Relaxed structures from a DFT study of Mg on Ta's site at the 1/2⟨111⟩ screw dislocation in Ta (Im-3m)

They can include metastable forms and reference structures, such as a clean host or a free molecule. Learned potentials proposed many of the starting structures, and made any amorphous part.

The defect in the dipole's cell (MgTa404), relaxed in PBEsol with the first 222 atoms held:
405
Lattice="20.1175 -20.9409 1.3583 20.1175 20.9409 -1.3583 0 0 8.5265" pbc="T T T"
Ta 20.804 17.443 -1.094
Ta 27.516 10.471 -0.531
Ta 23.479 8.151 -0.363
Ta 23.48 12.792 -0.355
Ta 19.458 5.823 -0.274
Ta 19.456 10.471 -0.34
Ta 19.476 1.164 -0.065
Ta 19.476 19.778 -0.01
Ta 15.485 -1.178 0.117
Ta 10.098 3.543 0.249
Ta 4.705 -1.177 0.336
Ta 30.211 5.833 0.265
Ta 11.452 -3.509 0.509
Ta 26.17 8.152 0.489
Ta 26.17 12.791 0.496
Ta 11.443 -8.153 0.598
Ta 18.118 8.146 0.607
Ta 22.138 10.472 0.596
Ta 8.746 1.156 0.714
Ta 4.737 3.485 0.741
Ta 22.137 5.828 0.661
Ta 22.138 15.115 0.682
Ta 18.129 3.491 0.756
Ta 7.401 -5.836 0.891
Ta 14.124 1.143 0.868
Ta 18.154 -1.172 1.024
Ta 32.905 5.837 1.008
Ta 18.167 -15.114 1.217
Ta 3.366 -3.504 1.169
Ta 7.351 -1.213 1.179
Ta 18.167 -10.471 1.303
Ta 14.141 -3.52 1.258
Ta 28.863 8.154 1.301
Ta 14.135 -12.79 1.402
Ta 14.135 -8.151 1.41
Ta 3.385 1.16 1.489
Ta 12.771 3.489 1.484
Ta 24.823 5.833 1.543
Ta 24.824 10.471 1.48
Ta 10.094 -10.47 1.628
Ta 10.095 -5.832 1.634
Ta 10.096 -1.192 1.639
Ta 16.785 5.818 1.579
Ta 20.797 8.15 1.568
Ta 20.796 12.794 1.581
Ta 24.825 15.109 1.56
Ta 20.803 3.499 1.711
Ta 20.804 17.443 1.748
Ta 16.803 1.158 1.829
Ta 20.829 -19.777 1.908
Ta 7.421 3.49 1.853
Ta 6.049 -3.521 2.023
Ta 16.822 -17.436 2.087
Ta 20.845 -15.119 2.147
Ta 16.823 -3.507 2.117
Ta 12.84 -1.213 2.105
Ta 31.56 8.154 2.078
Ta 16.825 -12.791 2.253
Ta 16.826 -8.151 2.261
Ta 2.035 -1.172 2.281
Ta 27.516 10.471 2.311
Ta 12.789 -10.47 2.43
Ta 12.789 -5.837 2.379
Ta 6.066 1.143 2.444
Ta 27.517 5.838 2.362
Ta 38.271 1.172 2.46
Ta 23.479 8.151 2.48
Ta 19.456 10.471 2.502
Ta 23.48 12.792 2.488
Ta 11.444 1.152 2.59
Ta 15.453 3.483 2.594
Ta 19.458 5.823 2.568
Ta 8.746 -8.153 2.663
Ta 8.739 -3.509 2.764
Ta 19.476 1.164 2.777
Ta 19.476 19.778 2.833
Ta 19.501 -17.442 2.993
Ta 15.485 -1.178 2.959
Ta 10.098 3.543 3.091
Ta 30.211 5.833 3.107
Ta 15.48 -15.108 3.181
Ta 19.509 -12.793 3.16
Ta 15.482 -5.833 3.197
Ta 4.705 -1.177 3.178
Ta 15.481 -10.47 3.261
Ta 26.17 8.152 3.331
Ta 26.17 12.791 3.339
Ta 11.443 -8.153 3.44
Ta 11.452 -3.509 3.352
Ta 18.118 8.146 3.449
Ta 22.138 10.472 3.438
Ta 22.137 5.828 3.503
Ta 22.138 15.115 3.524
Ta 8.746 1.156 3.556
Ta 4.737 3.485 3.583
Ta 18.129 3.491 3.598
Ta 7.401 -5.836 3.733
Ta 14.124 1.143 3.71
Ta 32.905 5.837 3.85
Ta 22.175 -17.45 3.944
Ta 18.154 -1.172 3.866
Ta 3.366 -3.504 4.011
Ta 7.351 -1.213 4.021
Ta 18.167 -15.114 4.059
Ta 18.167 -10.471 4.145
Ta 14.141 -3.52 4.1
Ta 28.863 8.154 4.143
Ta 14.135 -12.79 4.245
Ta 14.135 -8.151 4.252
Ta 3.385 1.16 4.331
Ta 12.771 3.489 4.326
Ta 24.824 10.471 4.322
Ta 16.785 5.818 4.422
Ta 24.823 5.833 4.386
Ta 20.797 8.15 4.41
Ta 20.796 12.794 4.423
Ta 24.825 15.109 4.402
Ta 10.094 -10.47 4.47
Ta 10.095 -5.832 4.476
Ta 10.096 -1.192 4.481
Ta 20.803 3.499 4.553
Ta 20.804 17.443 4.59
Ta 16.803 1.158 4.671
Ta 7.421 3.49 4.695
Ta 20.829 -19.777 4.751
Ta 16.822 -17.436 4.93
Ta 6.049 -3.521 4.865
Ta 12.84 -1.213 4.947
Ta 31.56 8.154 4.92
Ta 20.845 -15.119 4.989
Ta 16.823 -3.507 4.959
Ta 16.824 -12.791 5.095
Ta 16.826 -8.151 5.103
Ta 2.035 -1.172 5.123
Ta 12.789 -5.837 5.221
Ta 27.517 5.837 5.204
Ta 27.516 10.471 5.153
Ta 12.789 -10.47 5.272
Ta 6.066 1.143 5.286
Ta 38.271 1.172 5.302
Ta 23.479 8.151 5.322
Ta 19.456 10.471 5.344
Ta 23.48 12.792 5.33
Ta 11.444 1.152 5.432
Ta 15.453 3.483 5.436
Ta 19.458 5.823 5.41
Ta 8.746 -8.153 5.505
Ta 8.739 -3.509 5.606
Ta 19.476 1.164 5.619
Ta 19.476 19.778 5.675
Ta 19.501 -17.442 5.835
Ta 15.485 -1.178 5.801
Ta 10.098 3.543 5.934
Ta 30.211 5.833 5.949
Ta 15.48 -15.108 6.023
Ta 19.509 -12.793 6.002
Ta 15.482 -5.833 6.039
Ta 4.705 -1.177 6.02
Ta 15.481 -10.47 6.103
Ta 11.452 -3.509 6.194
Ta 26.17 8.152 6.173
Ta 26.17 12.791 6.181
Ta 11.443 -8.153 6.282
Ta 22.137 5.828 6.345
Ta 18.118 8.146 6.291
Ta 22.138 10.472 6.28
Ta 8.746 1.156 6.398
Ta 4.736 3.485 6.425
Ta 18.129 3.491 6.441
Ta 22.138 15.115 6.365
Ta 7.401 -5.836 6.575
Ta 14.124 1.143 6.553
Ta 18.154 -1.172 6.708
Ta 32.905 5.837 6.692
Ta 22.175 -17.45 6.786
Ta 18.167 -15.114 6.901
Ta 3.366 -3.504 6.854
Ta 14.141 -3.52 6.942
Ta 7.351 -1.213 6.863
Ta 18.167 -10.471 6.987
Ta 28.863 8.154 6.985
Ta 14.135 -12.79 7.087
Ta 14.135 -8.151 7.094
Ta 3.385 1.16 7.173
Ta 12.771 3.489 7.168
Ta 24.823 5.833 7.227
Ta 24.824 10.471 7.163
Ta 24.825 15.109 7.244
Ta 10.094 -10.47 7.313
Ta 10.095 -5.832 7.318
Ta 10.096 -1.192 7.323
Ta 16.785 5.818 7.263
Ta 20.797 8.15 7.252
Ta 20.796 12.794 7.264
Ta 20.803 3.499 7.395
Ta 16.803 1.158 7.513
Ta 7.421 3.49 7.536
Ta 20.829 -19.777 7.593
Ta 6.049 -3.521 7.707
Ta 16.822 -17.436 7.772
Ta 20.845 -15.119 7.831
Ta 16.823 -3.507 7.802
Ta 12.839 -1.213 7.789
Ta 31.56 8.154 7.762
Ta 16.824 -12.791 7.938
Ta 16.826 -8.151 7.946
Ta 2.035 -1.172 7.965
Ta 27.517 5.838 8.046
Ta 12.789 -10.47 8.114
Ta 12.789 -5.837 8.063
Ta 6.066 1.143 8.128
Ta 38.271 1.173 8.144
Ta 8.746 -8.153 8.347
Ta 11.444 1.152 8.274
Ta 15.453 3.483 8.277
Ta 8.739 -3.509 8.448
Ta 19.501 -17.442 8.678
Ta 19.508 -12.793 8.845
Ta 15.48 -15.108 8.865
Ta 15.481 -10.47 8.946
Ta 15.482 -5.833 8.882
Ta 22.175 -17.45 9.629
Ta 11.432 10.471 -0.603
Ta 15.446 8.142 -0.407
Ta 15.445 12.795 -0.387
Ta 23.481 3.509 -0.219
Ta 19.46 15.121 -0.247
Ta 34.257 3.521 -0.124
Ta 6.073 5.813 -0.017
Ta 30.209 1.201 0.273
Ta 10.095 8.141 0.266
Ta 27.526 -3.45 0.398
Ta 36.921 -1.159 0.411
Ta 14.114 5.816 0.529
Ta 14.108 10.468 0.48
Ta 27.507 -8.212 0.562
Ta 26.164 3.524 0.639
Ta 18.12 12.797 0.621
Ta 32.957 1.212 0.724
Ta 31.593 -5.83 0.836
Ta 18.13 17.452 0.798
Ta 22.152 1.174 0.873
Ta 26.177 -1.127 1.03
Ta 22.182 -3.492 1.134
Ta 8.749 5.824 1.105
Ta 18.171 -5.827 1.237
Ta 35.568 -3.483 1.161
Ta 31.562 -1.164 1.171
Ta 22.186 -12.797 1.277
Ta 22.191 -8.143 1.285
Ta 26.19 -10.491 1.432
Ta 26.21 -5.815 1.351
Ta 28.853 3.515 1.391
Ta 12.773 8.143 1.366
Ta 12.77 12.798 1.387
Ta 16.78 10.472 1.517
Ta 30.217 -8.165 1.643
Ta 30.212 -3.534 1.65
Ta 35.602 1.177 1.563
Ta 16.784 15.125 1.611
Ta 24.823 1.179 1.781
Ta 34.244 -5.817 1.935
Ta 20.832 -1.164 1.961
Ta 31.567 3.509 1.978
Ta 24.866 -3.489 2.125
Ta 28.859 -1.153 2.147
Ta 20.85 -10.47 2.237
Ta 20.849 -5.821 2.167
Ta 11.442 5.823 2.249
Ta 11.438 10.463 2.247
Ta 24.861 -12.799 2.294
Ta 24.871 -8.139 2.293
Ta 34.237 -1.147 2.298
Ta 15.446 8.142 2.435
Ta 28.873 -10.471 2.501
Ta 28.873 -5.827 2.526
Ta 15.439 12.8 2.457
Ta 27.47 1.217 2.636
Ta 23.481 3.508 2.623
Ta 19.461 15.121 2.594
Ta 34.256 3.52 2.718
Ta 6.074 5.814 2.826
Ta 32.883 -3.499 2.896
Ta 23.503 -1.161 2.906
Ta 19.503 -3.498 3.027
Ta 23.519 -15.125 3.134
Ta 30.208 1.193 3.113
Ta 10.092 8.145 3.106
Ta 23.524 -10.467 3.226
Ta 19.509 -8.149 3.17
Ta 23.516 -5.816 3.153
Ta 27.538 -3.491 3.231
Ta 36.92 -1.16 3.254
Ta 14.109 10.474 3.322
Ta 27.538 -12.796 3.365
Ta 27.542 -8.142 3.382
Ta 14.116 5.814 3.372
Ta 26.165 3.524 3.481
Ta 18.118 12.797 3.464
Ta 32.957 1.214 3.565
Ta 18.13 17.451 3.641
Ta 31.554 -5.826 3.671
Ta 22.15 1.173 3.715
Ta 26.18 -1.135 3.869
Ta 8.749 5.824 3.946
Ta 22.184 -3.489 3.976
Ta 35.563 -3.484 4.006
Ta 31.558 -1.155 4.015
Ta 22.186 -12.796 4.121
Ta 22.193 -8.144 4.128
Ta 18.168 -5.827 4.079
Ta 26.194 -5.809 4.18
Ta 28.854 3.513 4.232
Ta 12.773 8.144 4.207
Ta 12.764 12.801 4.239
Ta 26.195 -10.477 4.266
Ta 35.602 1.178 4.405
Ta 16.78 10.471 4.357
Ta 30.207 -8.144 4.485
Ta 30.198 -3.545 4.492
Ta 16.783 15.126 4.454
Ta 24.82 1.181 4.619
Ta 34.235 -5.813 4.768
Ta 20.83 -1.164 4.802
Ta 31.568 3.511 4.82
Ta 20.85 -5.82 5.01
Ta 24.852 -3.484 4.974
Ta 28.864 -1.146 4.991
Ta 24.861 -12.799 5.135
Ta 20.85 -10.469 5.078
Ta 24.867 -8.136 5.146
Ta 34.239 -1.146 5.139
Ta 11.443 5.822 5.091
Ta 11.443 10.451 5.08
Ta 28.878 -10.469 5.348
Ta 28.853 -5.829 5.317
Ta 15.445 8.141 5.279
Ta 15.442 12.8 5.299
Ta 19.458 15.121 5.437
Ta 27.467 1.216 5.478
Ta 23.482 3.506 5.466
Ta 34.258 3.522 5.56
Ta 32.874 -3.495 5.743
Ta 23.503 -1.156 5.747
Ta 6.075 5.813 5.668
Ta 19.502 -3.498 5.87
Ta 23.52 -15.123 5.977
Ta 19.508 -8.148 6.013
Ta 23.51 -5.815 5.986
Ta 30.204 1.204 5.955
Ta 10.092 8.139 5.951
Ta 23.525 -10.47 6.067
Ta 27.522 -3.462 6.069
Ta 36.919 -1.16 6.095
Ta 27.534 -12.799 6.206
Ta 27.533 -8.16 6.224
Ta 14.116 5.813 6.213
Ta 14.112 10.47 6.166
Ta 26.164 3.524 6.323
Ta 18.118 12.797 6.307
Ta 32.957 1.216 6.407
Ta 31.539 -5.827 6.501
Ta 18.129 17.451 6.483
Ta 22.15 1.173 6.558
Ta 26.183 -1.138 6.716
Ta 22.18 -3.487 6.821
Ta 35.564 -3.486 6.847
Ta 8.749 5.821 6.789
Ta 18.169 -5.827 6.921
Ta 31.565 -1.142 6.855
Ta 22.185 -12.795 6.962
Ta 22.189 -8.146 6.971
Ta 26.169 -5.808 7.015
Ta 26.201 -10.467 7.115
Ta 28.853 3.517 7.074
Ta 12.775 8.142 7.054
Ta 12.77 12.793 7.075
Ta 35.602 1.178 7.248
Ta 16.782 10.471 7.199
Ta 30.24 -8.214 7.308
Ta 30.216 -3.502 7.315
Ta 16.782 15.125 7.292
Ta 24.818 1.181 7.46
Ta 34.215 -5.815 7.614
Ta 20.828 -1.164 7.645
Ta 31.567 3.511 7.663
Ta 24.863 -3.48 7.813
Ta 28.862 -1.132 7.832
Ta 20.848 -10.47 7.921
Ta 20.852 -5.821 7.855
Ta 11.442 5.822 7.933
Ta 24.86 -12.8 7.973
Ta 24.866 -8.142 7.984
Ta 34.241 -1.146 7.982
Ta 28.876 -10.483 8.188
Mg 28.875 -5.867 8.189
Ta 27.467 1.221 8.32
Ta 32.878 -3.493 8.583
Ta 23.502 -1.16 8.589
Ta 19.504 -3.498 8.712
Ta 23.518 -15.126 8.82
Ta 23.539 -5.815 8.831
Ta 23.52 -10.47 8.908
Ta 19.51 -8.148 8.855
Ta 27.536 -12.804 9.047

The defect in the dipole's cell (MgTa404), relaxed in PBEsol with the first 222 atoms held:
405
Lattice="20.1175 -20.9409 1.3583 20.1175 20.9409 -1.3583 0 0 8.5265" pbc="T T T"
Ta 20.804 17.443 -1.094
Ta 27.516 10.471 -0.531
Ta 15.443 8.143 -0.408
Ta 23.479 8.151 -0.363
Ta 15.443 12.799 -0.393
Ta 23.48 12.792 -0.355
Ta 19.458 5.823 -0.274
Ta 19.456 10.471 -0.34
Ta 23.482 3.508 -0.218
Ta 19.46 15.12 -0.248
Ta 19.476 1.164 -0.065
Ta 19.476 19.778 -0.01
Ta 10.098 3.543 0.249
Ta 4.705 -1.177 0.336
Ta 30.21 1.193 0.26
Ta 30.211 5.833 0.265
Ta 36.921 -1.159 0.41
Ta 11.452 -3.509 0.509
Ta 14.115 5.815 0.529
Ta 26.17 8.152 0.489
Ta 14.104 10.471 0.475
Ta 26.17 12.791 0.496
Ta 26.166 3.521 0.641
Ta 18.118 8.146 0.607
Ta 22.138 10.472 0.596
Ta 18.118 12.797 0.62
Ta 8.746 1.156 0.714
Ta 32.955 1.214 0.72
Ta 22.137 5.828 0.661
Ta 22.138 15.115 0.682
Ta 31.557 -5.825 0.795
Ta 18.129 3.491 0.756
Ta 18.13 17.451 0.797
Ta 7.401 -5.836 0.891
Ta 14.124 1.143 0.868
Ta 22.152 1.173 0.875
Ta 3.366 -3.504 1.169
Ta 35.57 -3.484 1.158
Ta 7.351 -1.213 1.179
Ta 31.56 -1.156 1.185
Ta 28.863 8.154 1.301
Ta 28.854 3.51 1.389
Ta 12.771 8.145 1.365
Ta 12.771 12.797 1.38
Ta 12.771 3.489 1.484
Ta 24.823 5.833 1.543
Ta 16.779 10.472 1.513
Ta 24.824 10.471 1.48
Ta 10.095 -5.832 1.634
Ta 30.208 -3.543 1.65
Ta 10.096 -1.192 1.639
Ta 16.785 5.818 1.579
Ta 20.797 8.15 1.568
Ta 20.796 12.794 1.581
Ta 16.786 15.125 1.607
Ta 24.825 15.109 1.56
Ta 20.803 3.499 1.711
Ta 20.804 17.443 1.748
Ta 16.803 1.158 1.829
Ta 24.821 1.179 1.782
Ta 34.231 -5.815 1.916
Ta 6.049 -3.521 2.023
Ta 31.567 3.509 1.977
Ta 12.84 -1.213 2.105
Ta 28.862 -1.151 2.151
Ta 11.442 5.825 2.249
Ta 2.035 -1.172 2.281
Ta 34.24 -1.143 2.297
Ta 27.516 10.471 2.311
Ta 27.517 5.838 2.362
Ta 15.443 8.143 2.435
Ta 15.443 12.799 2.449
Ta 23.479 8.151 2.48
Ta 19.456 10.471 2.502
Ta 23.48 12.792 2.488
Ta 11.444 1.152 2.59
Ta 27.466 1.213 2.636
Ta 15.453 3.483 2.594
Ta 23.482 3.508 2.624
Ta 19.458 5.823 2.568
Ta 19.46 15.12 2.594
Ta 8.746 -8.153 2.663
Ta 8.739 -3.509 2.764
Ta 19.476 1.164 2.777
Ta 19.476 19.778 2.833
Ta 32.885 -3.49 2.888
Ta 30.21 1.193 3.102
Ta 10.098 3.543 3.091
Ta 30.211 5.833 3.107
Ta 4.705 -1.177 3.178
Ta 36.921 -1.159 3.252
Ta 26.17 8.152 3.331
Ta 14.104 10.471 3.317
Ta 26.17 12.791 3.339
Ta 11.452 -3.509 3.352
Ta 14.115 5.815 3.371
Ta 18.118 8.146 3.449
Ta 22.138 10.472 3.438
Ta 26.166 3.521 3.483
Ta 22.137 5.828 3.503
Ta 18.118 12.796 3.462
Ta 22.138 15.115 3.524
Ta 31.557 -5.825 3.637
Ta 8.746 1.156 3.556
Ta 32.955 1.214 3.562
Ta 18.129 3.491 3.598
Ta 18.13 17.451 3.639
Ta 7.401 -5.836 3.733
Ta 14.124 1.143 3.71
Ta 22.152 1.173 3.717
Ta 3.366 -3.504 4.011
Ta 35.569 -3.484 4
Ta 7.351 -1.213 4.021
Ta 31.56 -1.156 4.027
Ta 28.863 8.154 4.143
Ta 28.854 3.51 4.232
Ta 12.771 8.145 4.207
Ta 12.771 12.797 4.222
Ta 12.771 3.489 4.326
Ta 24.824 10.471 4.322
Ta 16.785 5.818 4.422
Ta 24.823 5.833 4.386
Ta 20.797 8.15 4.41
Ta 16.779 10.472 4.355
Ta 20.796 12.794 4.423
Ta 16.786 15.125 4.449
Ta 24.825 15.109 4.402
Ta 10.095 -5.832 4.476
Ta 30.208 -3.543 4.492
Ta 10.096 -1.192 4.481
Ta 24.821 1.179 4.624
Ta 20.803 3.499 4.553
Ta 20.804 17.443 4.59
Ta 16.803 1.158 4.671
Ta 34.231 -5.815 4.759
Ta 31.567 3.509 4.819
Ta 6.049 -3.521 4.865
Ta 12.84 -1.213 4.947
Ta 28.862 -1.152 4.993
Ta 2.035 -1.172 5.123
Ta 34.24 -1.143 5.139
Ta 11.441 5.825 5.091
Ta 27.517 5.837 5.204
Ta 27.516 10.471 5.153
Ta 15.443 8.143 5.277
Ta 23.479 8.151 5.322
Ta 19.456 10.471 5.344
Ta 15.443 12.799 5.292
Ta 23.48 12.792 5.33
Ta 11.444 1.152 5.432
Ta 15.453 3.483 5.436
Ta 19.458 5.823 5.41
Ta 19.46 15.12 5.436
Ta 8.746 -8.153 5.505
Ta 27.466 1.213 5.478
Ta 23.482 3.508 5.466
Ta 8.739 -3.509 5.606
Ta 19.476 1.164 5.619
Ta 32.885 -3.489 5.73
Ta 19.476 19.778 5.675
Ta 30.21 1.193 5.944
Ta 10.098 3.543 5.934
Ta 30.211 5.833 5.949
Ta 4.705 -1.177 6.02
Ta 36.921 -1.159 6.094
Ta 11.452 -3.509 6.194
Ta 14.115 5.815 6.213
Ta 26.17 8.152 6.173
Ta 14.104 10.471 6.159
Ta 26.17 12.791 6.181
Ta 26.166 3.521 6.325
Ta 22.137 5.828 6.345
Ta 18.118 8.146 6.291
Ta 22.138 10.472 6.28
Ta 18.118 12.796 6.304
Ta 8.746 1.156 6.398
Ta 32.955 1.214 6.405
Ta 18.129 3.491 6.441
Ta 22.138 15.115 6.365
Ta 31.557 -5.825 6.479
Ta 18.13 17.451 6.481
Ta 7.401 -5.836 6.575
Ta 14.124 1.143 6.553
Ta 22.152 1.173 6.559
Ta 35.569 -3.484 6.842
Ta 3.366 -3.504 6.854
Ta 7.351 -1.213 6.863
Ta 31.56 -1.156 6.869
Ta 12.771 8.145 7.049
Ta 28.863 8.154 6.985
Ta 28.854 3.51 7.073
Ta 12.771 12.797 7.063
Ta 12.771 3.489 7.168
Ta 24.823 5.833 7.227
Ta 16.779 10.472 7.197
Ta 24.824 10.471 7.163
Ta 24.825 15.109 7.244
Ta 10.095 -5.832 7.318
Ta 30.208 -3.543 7.334
Ta 10.096 -1.192 7.323
Ta 16.785 5.818 7.263
Ta 20.797 8.15 7.252
Ta 20.796 12.794 7.264
Ta 16.786 15.125 7.291
Ta 20.803 3.499 7.395
Ta 16.803 1.158 7.513
Ta 24.821 1.179 7.466
Ta 34.231 -5.815 7.6
Ta 6.049 -3.521 7.707
Ta 31.567 3.509 7.661
Ta 12.839 -1.213 7.789
Ta 28.862 -1.152 7.835
Ta 11.442 5.825 7.933
Ta 2.035 -1.172 7.965
Ta 34.24 -1.143 7.981
Ta 27.517 5.838 8.046
Ta 8.746 -8.153 8.347
Ta 11.444 1.152 8.274
Ta 27.466 1.213 8.32
Ta 15.453 3.483 8.277
Ta 8.739 -3.509 8.448
Ta 32.885 -3.489 8.572
Ta 11.431 10.471 -0.601
Ta 34.257 3.52 -0.124
Ta 6.076 5.819 -0.017
Ta 15.484 -1.178 0.118
Ta 10.096 8.146 0.264
Ta 27.536 -3.488 0.415
Ta 27.53 -8.144 0.535
Ta 11.441 -8.152 0.597
Ta 4.736 3.486 0.74
Ta 18.155 -1.171 1.026
Ta 26.182 -1.141 1.03
Ta 32.905 5.837 1.007
Ta 22.174 -3.493 1.143
Ta 8.749 5.825 1.103
Ta 18.163 -15.122 1.214
Ta 18.165 -5.82 1.237
Ta 22.183 -12.793 1.27
Ta 18.171 -10.471 1.296
Ta 22.185 -8.148 1.284
Ta 14.14 -3.52 1.258
Ta 14.138 -12.792 1.4
Ta 26.209 -10.47 1.424
Ta 14.138 -8.149 1.408
Ta 26.192 -5.818 1.37
Ta 3.386 1.158 1.488
Ta 10.093 -10.47 1.629
Ta 30.213 -8.146 1.637
Ta 35.602 1.179 1.563
Ta 20.83 -19.776 1.908
Ta 7.422 3.489 1.853
Ta 20.83 -1.164 1.964
Ta 16.823 -17.437 2.088
Ta 16.824 -3.506 2.119
Ta 24.853 -3.484 2.147
Ta 31.557 8.155 2.077
Ta 20.846 -15.115 2.15
Ta 20.847 -10.472 2.202
Ta 20.848 -5.827 2.178
Ta 11.43 10.471 2.241
Ta 16.828 -12.787 2.256
Ta 24.857 -12.795 2.298
Ta 16.83 -8.156 2.266
Ta 24.857 -8.146 2.313
Ta 12.791 -10.47 2.426
Ta 12.789 -5.837 2.378
Ta 6.066 1.143 2.443
Ta 28.876 -10.471 2.502
Ta 28.865 -5.825 2.492
Ta 38.272 1.171 2.46
Ta 34.256 3.521 2.719
Ta 6.08 5.815 2.827
Ta 23.503 -1.156 2.911
Ta 19.501 -17.443 2.994
Ta 19.502 -3.498 3.03
Ta 15.486 -1.18 2.96
Ta 23.528 -15.139 3.127
Ta 10.096 8.146 3.106
Ta 15.48 -15.109 3.18
Ta 19.503 -12.8 3.158
Ta 23.528 -10.471 3.234
Ta 19.504 -8.143 3.172
Ta 15.482 -5.832 3.198
Ta 23.53 -5.802 3.155
Ta 15.465 -10.47 3.256
Ta 27.536 -3.487 3.257
Ta 27.537 -12.797 3.363
Ta 11.44 -8.154 3.44
Ta 27.536 -8.145 3.378
Ta 4.737 3.486 3.586
Ta 32.903 5.836 3.85
Ta 22.172 -17.453 3.946
Ta 18.155 -1.171 3.867
Ta 26.182 -1.142 3.872
Ta 8.752 5.825 3.947
Ta 22.174 -3.487 3.987
Ta 18.17 -15.108 4.064
Ta 22.214 -12.847 4.096
Ta 18.114 -10.471 4.124
Ta 22.215 -8.092 4.109
Ta 18.171 -5.833 4.086
Ta 14.14 -3.52 4.101
Ta 14.134 -12.793 4.244
Ta 26.196 -5.815 4.214
Ta 26.194 -10.471 4.271
Ta 14.134 -8.147 4.252
Ta 3.386 1.158 4.33
Ta 35.6 1.177 4.406
Ta 10.092 -10.47 4.47
Ta 30.213 -8.145 4.479
Ta 7.423 3.49 4.695
Ta 20.83 -19.779 4.75
Ta 20.83 -1.162 4.807
Ta 16.823 -17.437 4.927
Ta 31.559 8.153 4.919
Ta 20.845 -15.122 4.988
Ta 20.846 -5.819 5.016
Ta 16.825 -3.507 4.957
Ta 24.854 -3.483 4.993
Ta 16.823 -12.791 5.095
Ta 24.864 -12.8 5.135
Mg 20.861 -10.47 5.079
Ta 16.824 -8.15 5.104
Ta 11.431 10.471 5.084
Ta 24.864 -8.142 5.151
Ta 12.787 -5.835 5.221
Ta 12.789 -10.47 5.274
Ta 28.874 -10.47 5.34
Ta 28.866 -5.825 5.336
Ta 6.065 1.144 5.286
Ta 38.27 1.171 5.302
Ta 34.257 3.52 5.56
Ta 6.077 5.814 5.668
Ta 19.504 -17.446 5.835
Ta 15.484 -1.178 5.803
Ta 23.503 -1.156 5.753
Ta 19.505 -3.495 5.872
Ta 10.096 8.146 5.948
Ta 15.477 -15.107 6.021
Ta 23.517 -15.119 5.973
Ta 19.479 -12.842 6.022
Ta 19.48 -8.102 6.036
Ta 15.479 -5.834 6.038
Ta 23.517 -5.823 6
Ta 15.488 -10.47 6.098
Ta 23.586 -10.472 6.102
Ta 27.536 -3.488 6.099
Ta 27.537 -12.801 6.203
Ta 27.536 -8.141 6.217
Ta 11.442 -8.152 6.282
Ta 4.737 3.484 6.424
Ta 18.153 -1.171 6.709
Ta 26.182 -1.143 6.715
Ta 32.905 5.836 6.692
Ta 22.176 -17.452 6.786
Ta 22.177 -3.488 6.828
Ta 8.749 5.826 6.79
Ta 18.16 -15.129 6.907
Ta 18.161 -5.812 6.929
Ta 14.14 -3.518 6.942
Ta 22.189 -12.801 6.961
Ta 18.161 -10.472 6.987
Ta 22.191 -8.14 6.976
Ta 14.134 -12.789 7.086
Ta 26.219 -10.47 7.118
Ta 14.134 -8.151 7.093
Ta 26.193 -5.814 7.054
Ta 3.386 1.159 7.172
Ta 35.601 1.177 7.247
Ta 10.096 -10.47 7.312
Ta 30.213 -8.145 7.321
Ta 7.422 3.49 7.537
Ta 20.83 -19.777 7.594
Ta 20.829 -1.163 7.65
Ta 16.823 -17.435 7.774
Ta 20.845 -15.112 7.826
Ta 16.824 -3.508 7.804
Ta 24.854 -3.482 7.831
Ta 31.558 8.153 7.761
Ta 16.83 -12.79 7.932
Ta 16.832 -8.152 7.941
Ta 20.846 -5.828 7.853
Ta 24.859 -12.795 7.973
Ta 20.85 -10.469 7.959
Ta 24.859 -8.146 7.988
Ta 12.788 -10.47 8.113
Ta 12.789 -5.836 8.064
Ta 6.066 1.143 8.128
Ta 38.272 1.17 8.145
Ta 28.874 -10.471 8.185
Ta 28.865 -5.825 8.178
Ta 23.503 -1.156 8.595
Ta 19.505 -17.442 8.679
Ta 19.506 -3.499 8.715
Ta 23.524 -15.13 8.821
Ta 19.511 -12.788 8.849
Ta 23.525 -5.81 8.849
Ta 15.482 -15.105 8.865
Ta 15.472 -10.471 8.947
Ta 23.522 -10.47 8.925
Ta 19.511 -8.154 8.864
Ta 15.483 -5.837 8.883
Ta 27.53 -12.797 9.047
Ta 22.173 -17.446 9.628
